Relaxed surfaces of Pt7O6Al3 (P-3m1)

Miller indices refer to the conventional cell with roughly a = 2.8 Å, c = 28.1 Å. A slab's termination, or an adsorbate's site, needn't be the most stable one. Unless it was free, the lattice is the bulk crystal's, which may come from another functional.

A (0001) slab (3 Al, 6 O and 7 Pt atoms), relaxed in r2SCAN with the first 10 atoms held:
16
Lattice="2.7762 0 0 -1.3881 2.4043 0 0 0 40.1332" pbc="T T F"
O 0 1.603 13.125
Al 0 0 14.097
O 1.388 0.801 15.069
Pt 1.388 0.801 17.122
O 1.388 0.801 19.138
Al 0 0 20.154
O 0 1.603 21.084
Pt 0 1.603 23.273
Pt 0 1.603 25.809
Pt 0 0 28.148
O 1.388 0.801 7.134
Al 0 0 7.891
O 0 1.603 9.089
Pt 0 1.603 11.029
Pt 1.388 0.801 30.459
Pt 1.388 0.801 33.034

A (10-10) slab (15 Al, 30 O and 35 Pt atoms), relaxed in r2SCAN:
80
Lattice="2.7762 0 0 0 28.1016 0 0 0 25.44" pbc="T T F"
O 0 19.001 6.921
O 0 14.904 6.997
Pt 0 16.966 7.031
O 0 6.885 7.169
Pt 0 4.731 7.463
Pt 0 2.178 7.618
Al 1.388 19.815 7.73
Al 1.388 14.15 7.822
Al 1.388 7.681 7.946
Pt 1.388 27.977 8.011
O 0 20.936 8.416
O 0 8.895 8.611
O 0 13.023 8.57
Pt 0 10.944 8.691
Pt 0 23.193 8.659
Pt 0 25.728 8.706
O 1.388 19.019 9.409
O 1.388 14.965 9.488
Pt 1.388 17.004 9.467
O 1.388 7.02 9.655
Pt 1.388 4.858 9.799
Pt 1.388 2.338 9.896
Al 0 20.072 10.142
Al 0 13.974 10.256
Al 0 8.012 10.371
Pt 0 28.063 10.408
O 1.388 20.981 10.955
Pt 1.388 23.149 11.004
Pt 1.388 25.677 11.018
O 1.388 13.053 11.099
O 1.388 9.013 11.166
Pt 1.388 11.018 11.152
O 0 19.057 11.805
O 0 14.993 11.887
Pt 0 17.04 11.859
O 0 7.116 12.039
Pt 0 4.954 12.11
Pt 0 2.421 12.157
Al 1.388 20.057 12.605
Pt 1.388 0 12.72
Al 1.388 14.051 12.72
Al 1.388 8.044 12.835
Pt 0 23.148 13.33
Pt 0 25.68 13.283
O 0 20.986 13.401
O 0 9.045 13.635
Pt 0 11.062 13.581
O 0 13.109 13.553
O 1.388 15.049 14.341
Pt 1.388 17.084 14.288
O 1.388 19.088 14.274
Pt 1.388 2.424 14.422
Pt 1.388 4.953 14.436
O 1.388 7.12 14.485
Pt 0 0.038 15.032
Al 0 20.09 15.069
Al 0 14.127 15.184
Al 0 8.03 15.298
Pt 1.388 25.764 15.544
Pt 1.388 23.244 15.641
O 1.388 21.082 15.785
O 1.388 9.083 16.031
Pt 1.388 11.098 15.973
O 1.388 13.136 15.952
Pt 0 2.373 16.734
Pt 0 17.158 16.749
Pt 0 4.909 16.781
O 0 19.206 16.829
O 0 15.078 16.87
O 0 7.166 17.024
Pt 1.388 0.125 17.429
Al 1.388 20.42 17.494
Al 1.388 13.952 17.618
Al 1.388 8.287 17.71
Pt 0 25.924 17.822
Pt 0 23.371 17.977
O 0 21.216 18.271
Pt 0 11.135 18.409
O 0 13.198 18.443
O 0 9.1 18.519
